Relaxed structures from a DFT study of Mo substituting for Si at the coincidence interface of tetragonal MoSi2(110) with two sheets of graphene

They can include metastable forms and reference structures, such as a clean host or a free molecule. Learned potentials proposed many of the starting structures, and made any amorphous part.

A periodic cell (C52Mo24Si48), relaxed in r2SCAN+rVV10 with the first 38 atoms held:
124
Lattice="9.0194 0 0 4.4882 7.8234 0 0.1431 -0.2157 21.3268" pbc="T T T"
C 0.229 -0.022 15.705
C 7.858 0.377 15.692
C 2.656 0.578 15.69
C 1.267 0.98 15.689
C 5.082 1.182 15.696
C 3.694 1.58 15.695
C 7.508 1.781 15.691
C 6.119 2.185 15.692
C 9.935 2.381 15.688
C 8.547 2.784 15.687
C 3.344 2.985 15.715
C 10.973 3.387 15.701
C 5.771 3.59 15.687
C 4.384 3.991 15.701
C 8.198 4.189 15.678
C 6.811 4.592 15.677
C 10.623 4.79 15.678
C 9.237 5.19 15.684
C 4.03 5.392 15.701
C 11.661 5.792 15.689
C 6.461 5.994 15.694
C 5.07 6.396 15.718
C 8.884 6.595 15.711
C 7.495 6.999 15.694
C 11.312 7.197 15.695
C 9.923 7.601 15.713
Si 2.821 0.325 19.046
Si 11.767 5.507 19.044
Si 7.336 0.313 19.058
Si 5.017 1.593 19.059
Si 9.534 1.587 19.059
Mo 2.789 2.919 19.106
Mo 7.305 2.905 19.115
Si 5.071 4.234 19.056
Si 9.578 4.234 19.067
Si 7.263 5.503 19.064
Mo 5.035 6.819 19.105
Mo 9.533 6.828 19.109
Si 2.659 0.523 2.23
Si 7.17 0.523 2.23
Si 4.897 1.819 2.23
Si 9.407 1.819 2.23
Mo 2.646 3.127 2.229
Mo 7.156 3.127 2.23
Si 4.904 4.435 2.231
Si 9.414 4.435 2.231
Si 7.141 5.731 2.231
Si 11.652 5.731 2.23
Mo 4.89 7.038 2.23
Mo 9.399 7.039 2.229
Mo 3.778 1.171 4.488
Mo 8.289 1.171 4.489
Si 1.527 2.479 4.487
Si 6.036 2.478 4.488
Si 3.765 3.775 4.488
Si 8.274 3.774 4.488
Mo 6.023 5.082 4.489
Mo 10.532 5.083 4.488
Si 3.772 6.39 4.488
Si 8.281 6.391 4.488
Si 6.009 7.686 4.488
Si 10.518 7.686 4.488
Mo 2.646 3.126 6.729
Mo 7.155 3.126 6.731
Mo 4.891 7.036 6.732
Mo 9.399 7.04 6.73
Si 2.668 0.528 6.772
Si 7.179 0.528 6.769
Si 4.889 1.813 6.772
Si 9.4 1.812 6.768
Si 4.912 4.438 6.77
Si 9.422 4.44 6.767
Si 7.132 5.724 6.77
Si 11.642 5.726 6.768
Mo 3.776 1.173 8.939
Mo 8.296 1.168 8.935
Mo 6.022 5.075 8.938
Mo 10.529 5.089 8.928
Si 1.548 2.49 8.984
Si 6.062 2.486 9.002
Si 3.742 3.759 8.989
Si 8.254 3.762 8.982
Si 3.793 6.401 8.988
Si 8.297 6.405 8.986
Si 5.99 7.67 9.002
Si 10.498 7.681 8.986
C 7.829 0.456 12.347
C 8.868 1.461 12.345
C 3.663 1.661 12.347
C 5.388 5.071 12.346
C 4.016 0.255 12.355
C 6.44 0.858 12.366
C 1.238 1.058 12.365
C 2.272 2.062 12.366
C 6.091 2.264 12.371
C 4.703 2.664 12.361
C 8.515 2.867 12.372
C 7.128 3.266 12.376
C 10.941 3.465 12.38
C 9.554 3.868 12.379
C 4.349 4.066 12.361
C 2.962 4.466 12.373
C 6.779 4.67 12.354
C 9.205 5.273 12.374
C 7.817 5.675 12.368
C 11.633 5.872 12.37
C 10.244 6.275 12.372
C 5.038 6.476 12.368
C 12.671 6.874 12.366
C 7.465 7.077 12.37
C 6.076 7.479 12.37
C 9.894 7.679 12.371
Mo 3.92 0.958 21.313
Mo 8.432 0.954 21.314
Si 1.679 2.269 21.275
Si 6.189 2.267 21.277
Si 3.899 3.556 21.275
Si 8.409 3.554 21.279
Mo 6.166 4.867 21.316
Mo 10.676 4.868 21.314
Si 3.923 6.18 21.273
Si 8.431 6.182 21.277
Si 6.143 7.466 21.273
Si 10.652 7.466 21.275

A slab (C52Mo25Si47), relaxed in r2SCAN+rVV10 with the first 38 atoms held:
124
Lattice="9.0194 0 0 4.4882 7.8234 0 0 0 30.99" pbc="T T F"
C 7.858 0.377 9.85
C 2.656 0.578 9.848
C 1.267 0.98 9.848
C 7.508 1.781 9.849
C 9.935 2.381 9.847
C 8.547 2.784 9.845
C 5.771 3.59 9.845
C 8.198 4.189 9.836
C 6.811 4.592 9.836
C 10.623 4.79 9.837
C 9.237 5.19 9.842
C 11.661 5.792 9.847
C 5.082 1.182 9.855
C 3.694 1.58 9.854
C 6.119 2.185 9.851
C 3.344 2.985 9.873
C 1.954 3.387 9.86
C 4.384 3.991 9.859
C 4.03 5.392 9.86
C 6.461 5.994 9.852
C 5.07 6.396 9.876
C 8.884 6.595 9.87
C 7.495 6.999 9.852
C 11.312 7.197 9.853
C 9.923 7.601 9.871
C 4.717 7.801 9.863
Si 2.821 0.325 13.205
Si 7.336 0.313 13.216
Si 5.017 1.593 13.217
Si 9.534 1.587 13.218
Si 5.071 4.234 13.215
Si 9.578 4.234 13.225
Si 7.263 5.503 13.223
Si 11.767 5.507 13.202
Mo 2.789 2.919 13.265
Mo 7.305 2.905 13.273
Mo 5.035 6.819 13.263
Mo 9.533 6.828 13.267
C 4.101 0.121 6.485
C 2.713 0.522 6.485
C 6.528 0.723 6.485
C 5.14 1.124 6.485
C 8.955 1.325 6.484
C 7.566 1.726 6.485
C 2.362 1.926 6.485
C 9.993 2.328 6.484
C 4.789 2.528 6.485
C 3.4 2.929 6.486
C 7.215 3.13 6.484
C 5.827 3.531 6.485
C 9.642 3.732 6.484
C 8.254 4.133 6.484
C 3.049 4.333 6.485
C 10.68 4.735 6.485
C 5.476 4.935 6.484
C 4.087 5.337 6.486
C 7.902 5.537 6.484
C 6.514 5.939 6.485
C 10.329 6.139 6.485
C 8.941 6.54 6.485
C 12.756 6.741 6.486
C 11.367 7.142 6.486
C 6.163 7.342 6.485
C 4.775 7.744 6.486
Si 1.678 2.269 15.436
Si 6.189 2.268 15.436
Si 3.899 3.556 15.436
Si 8.409 3.554 15.439
Si 3.922 6.18 15.433
Si 8.431 6.182 15.437
Si 6.143 7.466 15.434
Si 10.652 7.466 15.435
Mo 3.92 0.958 15.47
Mo 8.432 0.953 15.471
Mo 6.165 4.868 15.472
Mo 10.675 4.868 15.47
Si 2.803 0.309 17.716
Si 7.311 0.309 17.717
Si 5.042 1.606 17.717
Si 9.549 1.604 17.721
Mo 2.789 2.913 17.713
Mo 7.298 2.912 17.708
Si 5.046 4.219 17.718
Si 9.556 4.22 17.716
Si 7.284 5.515 17.721
Si 11.793 5.516 17.718
Mo 5.032 6.823 17.714
Mo 9.543 6.825 17.712
Mo 3.924 0.959 19.967
Mo 8.427 0.963 19.968
Si 1.67 2.263 19.981
Si 6.182 2.266 19.986
Si 3.908 3.563 19.979
Si 8.412 3.558 19.965
Mo 6.169 4.862 19.969
Mo 10.673 4.867 19.97
Si 3.911 6.175 19.974
Si 8.422 6.178 19.981
Si 6.148 7.471 19.97
Si 10.663 7.472 19.978
Si 2.805 0.311 22.23
Si 9.548 1.596 22.247
Mo 2.779 2.912 22.212
Mo 7.285 2.906 22.248
Si 7.276 5.52 22.248
Si 11.785 5.512 22.243
Mo 5.03 6.823 22.194
Mo 9.537 6.817 22.212
Si 7.306 0.302 22.284
Si 5.026 1.597 22.256
Si 5.037 4.219 22.285
Si 9.549 4.216 22.262
Mo 8.425 0.947 24.42
Mo 3.917 0.955 24.403
Mo 6.154 4.869 24.42
Mo 10.667 4.864 24.387
Si 6.133 7.462 24.423
Si 1.674 2.293 24.484
Si 3.908 6.174 24.452
Si 8.45 6.167 24.484
Mo 6.18 2.266 24.6
Si 3.866 3.553 24.619
Si 8.41 3.557 24.641
Si 10.633 7.441 24.619

A slab (C52Mo25Si47), relaxed in r2SCAN+rVV10 with the first 38 atoms held:
124
Lattice="9.0194 0 0 4.4882 7.8234 0 0 0 30.99" pbc="T T F"
C 7.858 0.377 9.85
C 2.656 0.578 9.848
C 1.267 0.98 9.848
C 7.508 1.781 9.849
C 9.935 2.381 9.847
C 8.547 2.784 9.845
C 5.771 3.59 9.845
C 8.198 4.189 9.836
C 6.811 4.592 9.836
C 10.623 4.79 9.837
C 9.237 5.19 9.842
C 11.661 5.792 9.847
C 5.082 1.182 9.855
C 3.694 1.58 9.854
C 6.119 2.185 9.851
C 3.344 2.985 9.873
C 1.954 3.387 9.86
C 4.384 3.991 9.859
C 4.03 5.392 9.86
C 6.461 5.994 9.852
C 5.07 6.396 9.876
C 8.884 6.595 9.87
C 7.495 6.999 9.852
C 11.312 7.197 9.853
C 9.923 7.601 9.871
C 4.717 7.801 9.863
Si 2.821 0.325 13.205
Si 7.336 0.313 13.216
Si 5.017 1.593 13.217
Si 9.534 1.587 13.218
Si 5.071 4.234 13.215
Si 9.578 4.234 13.225
Si 7.263 5.503 13.223
Si 11.767 5.507 13.202
Mo 2.789 2.919 13.265
Mo 7.305 2.905 13.273
Mo 5.035 6.819 13.263
Mo 9.533 6.828 13.267
Mo 6.143 2.125 4.888
C 4.051 0.102 6.504
C 2.679 0.514 6.5
C 6.497 0.709 6.549
C 5.097 1.114 6.546
C 8.944 1.316 6.504
C 7.544 1.721 6.546
C 2.326 1.928 6.502
C 9.96 2.322 6.501
C 3.343 2.934 6.508
C 7.19 3.136 6.55
C 5.79 3.541 6.545
C 9.608 3.736 6.502
C 8.236 4.149 6.507
C 3.01 4.329 6.503
C 10.646 4.733 6.501
C 5.435 4.956 6.505
C 4.056 5.338 6.503
C 7.872 5.535 6.501
C 6.474 5.94 6.5
C 10.3 6.133 6.503
C 8.902 6.539 6.502
C 12.72 6.735 6.503
C 11.34 7.117 6.508
C 6.129 7.34 6.498
C 4.746 7.745 6.501
C 4.743 2.529 6.55
Si 1.678 2.269 15.439
Si 6.188 2.267 15.439
Si 3.899 3.556 15.437
Si 8.409 3.554 15.439
Si 3.922 6.18 15.435
Si 8.431 6.182 15.44
Si 6.144 7.466 15.436
Si 10.652 7.466 15.437
Mo 3.92 0.958 15.468
Mo 8.432 0.954 15.469
Mo 6.165 4.867 15.471
Mo 10.676 4.868 15.469
Si 2.803 0.308 17.723
Si 7.312 0.307 17.721
Si 5.04 1.605 17.72
Si 9.549 1.603 17.721
Mo 2.788 2.91 17.71
Mo 7.298 2.911 17.707
Si 5.046 4.219 17.722
Si 9.554 4.218 17.72
Si 7.283 5.514 17.722
Si 11.796 5.516 17.718
Mo 5.033 6.823 17.708
Mo 9.541 6.825 17.709
Mo 8.433 0.948 19.961
Mo 3.925 0.958 19.973
Si 1.668 2.262 19.975
Si 6.179 2.264 19.974
Si 3.913 3.562 19.986
Si 8.41 3.555 19.994
Mo 6.16 4.874 19.962
Mo 10.678 4.87 19.953
Si 3.916 6.177 19.978
Si 8.421 6.175 19.975
Si 6.151 7.471 19.983
Si 10.665 7.475 19.986
Mo 2.781 2.915 22.2
Mo 7.322 2.926 22.168
Si 9.554 4.218 22.227
Si 11.796 5.517 22.233
Mo 5.034 6.824 22.214
Mo 9.541 6.816 22.2
Si 2.821 0.319 22.265
Si 7.299 0.34 22.288
Si 5.052 1.611 22.298
Si 9.537 1.595 22.262
Si 5.068 4.192 22.288
Si 7.27 5.509 22.262
Mo 8.427 0.931 24.434
Mo 3.934 0.964 24.423
Si 8.4 3.55 24.427
Mo 6.141 4.876 24.434
Mo 10.655 4.856 24.359
Si 1.674 2.291 24.462
Si 3.858 3.579 24.497
Si 3.88 6.156 24.463
Si 8.449 6.165 24.462
Si 10.653 7.419 24.497
Si 6.146 7.468 24.451
